Relaxed structures: Cmcm NaAlF4(010) on Fm-3m PbSe(110)

3 cells of NaAlF4(010) on 2 of PbSe(110), with [10-1] along [001]; the film is strained by −1.6% and −3.8% in the plane and +2.1% along its normal. The learned potential PET-MAD placed the film on the substrate, for up to three pairs of terminations. DFT then relaxed up to 6 Å on each side of the interface, with the rest of the substrate held and the rest of the film rigid, and the same atoms of each slab alone.

The interface (18 Al, 72 F, 18 Na, 22 Pb and 22 Se atoms), relaxed in r2SCAN+rVV10:
152
Lattice="0 6.145 0 -8.6904 0 0 0 0 60.48" pbc="T T F"
Pb -8.689 0.197 7.933
Pb -4.343 0.197 7.933
Se -4.348 2.986 7.896
Se -0.003 2.986 7.896
Pb -6.521 3.083 9.839
Pb -2.175 3.083 9.839
Se -6.516 6.138 9.864
Se -2.171 6.138 9.864
Pb -8.689 0.026 12.247
Pb -4.344 0.026 12.247
Se -8.688 3.039 12.248
Se -4.343 3.039 12.248
Se -6.518 0 14.329
Se -2.173 0 14.329
Pb -6.518 3.072 14.329
Pb -2.173 3.072 14.329
Pb -4.345 0 16.502
Pb 0 0 16.502
Se -4.345 3.072 16.502
Se 0 3.072 16.502
Se -6.518 0 18.674
Se -2.173 0 18.674
Pb -6.518 3.072 18.674
Pb -2.173 3.072 18.674
Pb -4.345 0 20.847
Pb 0 0 20.847
Se -4.345 3.072 20.847
Se 0 3.072 20.847
Se -6.518 0 23.02
Se -2.173 0 23.02
Pb -6.518 3.072 23.02
Pb -2.173 3.072 23.02
Pb -4.348 0.057 25.113
Se -4.347 3.03 25.108
Se -0.013 3.108 25.115
Pb -0.004 6.072 25.122
Pb -6.504 3.067 27.425
Pb -2.186 3.053 27.429
Se -6.513 6.139 27.491
Se -2.161 6.125 27.496
Se -0.007 3.029 29.35
Se -4.369 3.092 29.401
Pb -4.346 5.879 29.449
Pb -8.684 0.233 29.47
Na -5.356 2.116 31.988
Na -8.517 3.784 32.1
F -2.008 4.032 32.335
F -7.484 1.747 32.361
F -3.193 1.804 32.401
F -6.384 4.067 32.415
F -4.851 6.03 32.398
F -0.392 5.992 32.449
Na -2.608 5.984 33.069
Al -8.325 0.902 33.625
F -1.005 2.082 33.577
Al -2.586 2.943 33.556
F -4.139 3.849 33.582
Al -5.545 4.986 33.621
F -6.952 5.995 33.967
F -3.196 1.885 34.931
F -7.679 1.966 34.942
F -1.943 4.052 34.885
F -4.613 5.963 34.888
F -0.557 6.137 34.936
F -6.132 3.952 34.986
F -5.485 1.881 36.141
F -8.376 4.014 36.125
Al -4.025 0.895 36.227
Al -6.927 2.95 36.226
Al -1.145 5.008 36.227
F -2.596 6.009 36.276
F -3.329 1.897 37.507
F -7.635 1.952 37.508
F -6.226 3.946 37.507
F -1.842 4 37.508
F -4.738 6.049 37.508
F -0.432 5.994 37.507
Na -1.136 1.925 37.925
Na -4.033 3.973 37.925
Na -6.93 6.022 37.925
Na -4.034 0.901 39.478
Na -6.931 2.949 39.478
Na -1.137 4.997 39.478
F -6.225 0.873 39.898
F -1.842 0.929 39.896
F -0.431 2.921 39.898
F -4.738 2.977 39.896
F -7.635 5.025 39.896
F -3.328 4.97 39.898
F -8.381 0.9 41.225
Al -1.139 1.925 41.178
F -2.588 2.949 41.225
Al -4.035 3.973 41.178
F -5.484 4.997 41.225
Al -6.932 6.022 41.178
F -6.209 0.9 42.474
F -1.863 0.9 42.472
F -4.76 2.949 42.472
F -0.415 2.949 42.474
F -7.657 4.997 42.472
F -3.312 4.997 42.474
F -4.036 0.9 43.719
F -6.933 2.949 43.719
F -1.139 4.997 43.719
Al -5.484 1.925 43.767
Al -8.38 3.974 43.767
Al -2.587 6.022 43.767
F -6.187 0.928 45.048
F -1.88 0.873 45.048
F -4.777 2.921 45.048
F -0.393 2.976 45.048
F -7.674 4.97 45.048
F -3.29 5.025 45.048
Na -8.378 0.901 45.466
Na -2.585 2.949 45.466
Na -5.482 4.998 45.466
Na -5.483 1.925 47.019
Na -8.379 3.973 47.019
Na -2.586 6.021 47.019
F -7.673 1.897 47.439
F -3.29 1.953 47.437
F -1.88 3.945 47.439
F -6.187 4.001 47.437
F -4.777 5.994 47.439
F -0.393 6.049 47.437
Al -8.379 0.899 48.718
Al -2.586 2.948 48.718
Al -5.482 4.996 48.718
F -1.139 1.922 48.763
F -4.036 3.97 48.763
F -6.932 6.018 48.763
F -7.661 1.913 50.028
F -3.317 1.914 50.005
F -6.213 3.962 50.005
F -1.867 3.962 50.028
F -4.764 6.01 50.028
F -0.42 6.011 50.005
Al -4.032 0.901 51.334
F -5.484 1.921 51.253
Al -6.929 2.95 51.334
F -8.381 3.97 51.253
Al -1.136 4.998 51.334
F -2.587 6.018 51.253
F -3.312 1.922 52.559
F -7.636 1.95 52.584
F -6.208 3.97 52.559
F -1.843 3.999 52.584
F -4.739 6.047 52.584
F -0.415 6.019 52.559
Na -1.131 1.936 52.653
Na -4.027 3.984 52.653
Na -6.924 6.032 52.653

The strained slab of Cmcm NaAlF4(010) alone (18 Al, 72 F and 18 Na atoms), relaxed in r2SCAN+rVV10:
108
Lattice="0 6.145 0 -8.6904 0 0 0 0 33.6" pbc="T T F"
Na -5.445 1.985 6.592
F -3.255 2.028 6.627
Na -8.323 4.053 6.641
F -6.127 4.061 6.622
F -0.352 6.123 6.617
Na -2.542 6.091 6.654
F -7.617 1.994 6.826
F -1.809 4.034 6.828
F -4.721 6.088 6.82
Al -8.383 0.902 7.954
F -1.168 1.886 8.038
Al -2.587 2.952 7.958
F -4.04 3.969 8.045
Al -5.482 5 7.955
F -6.961 5.984 8.021
F -3.375 1.85 9.194
F -6.262 3.892 9.191
F -0.47 5.939 9.191
F -7.712 1.84 9.351
F -1.91 3.885 9.354
F -4.833 5.953 9.35
F -5.484 1.93 10.528
F -8.377 3.977 10.522
F -2.59 6.021 10.512
Al -4.05 0.886 10.57
Al -6.944 2.933 10.57
Al -1.15 4.981 10.57
F -7.644 1.943 11.852
F -3.338 1.888 11.851
F -6.235 3.936 11.851
F -1.851 3.991 11.852
F -4.748 6.04 11.852
F -0.441 5.985 11.851
Na -1.146 1.916 12.27
Na -4.042 3.964 12.27
Na -6.939 6.013 12.27
Na -4.043 0.892 13.823
Na -6.94 2.94 13.823
Na -1.147 4.988 13.823
F -6.234 0.864 14.243
F -1.851 0.919 14.241
F -0.441 2.912 14.243
F -4.748 2.968 14.241
F -7.644 5.016 14.241
F -3.337 4.96 14.243
Al -1.148 1.916 15.523
Al -4.045 3.964 15.523
Al -6.941 6.013 15.523
F -8.39 0.891 15.569
F -2.597 2.94 15.569
F -5.494 4.988 15.569
F -6.218 0.891 16.818
F -1.872 0.891 16.816
F -4.769 2.939 16.816
F -0.424 2.94 16.818
F -7.666 4.988 16.816
F -3.321 4.988 16.818
F -4.045 0.891 18.064
Al -5.493 1.916 18.111
F -6.942 2.939 18.064
Al -8.39 3.965 18.111
F -1.149 4.988 18.064
Al -2.596 6.013 18.111
F -6.196 0.919 19.393
F -1.89 0.864 19.392
F -4.786 2.912 19.392
F -0.402 2.967 19.393
F -7.683 4.961 19.392
F -3.299 5.016 19.393
Na -8.388 0.892 19.81
Na -2.594 2.94 19.81
Na -5.491 4.989 19.81
Na -5.492 1.916 21.363
Na -8.389 3.964 21.363
Na -2.595 6.012 21.363
F -7.683 1.888 21.783
F -3.299 1.944 21.781
F -1.889 3.936 21.783
F -6.196 3.992 21.781
F -4.786 5.985 21.783
F -0.403 6.04 21.781
Al -8.388 0.89 23.062
F -1.148 1.913 23.108
Al -2.595 2.938 23.062
F -4.045 3.961 23.108
Al -5.492 4.987 23.062
F -6.942 6.009 23.108
F -3.326 1.905 24.35
F -6.223 3.953 24.35
F -0.429 6.002 24.35
F -7.67 1.904 24.372
F -1.876 3.952 24.372
F -4.773 6.001 24.372
F -5.493 1.912 25.597
F -8.39 3.961 25.597
F -2.596 6.009 25.597
Al -4.042 0.892 25.678
Al -6.938 2.941 25.678
Al -1.145 4.989 25.678
F -7.645 1.941 26.929
F -3.321 1.913 26.903
F -6.218 3.961 26.903
F -1.852 3.99 26.929
F -4.749 6.038 26.929
F -0.424 6.01 26.903
Na -1.14 1.927 26.998
Na -4.037 3.975 26.998
Na -6.933 6.023 26.998
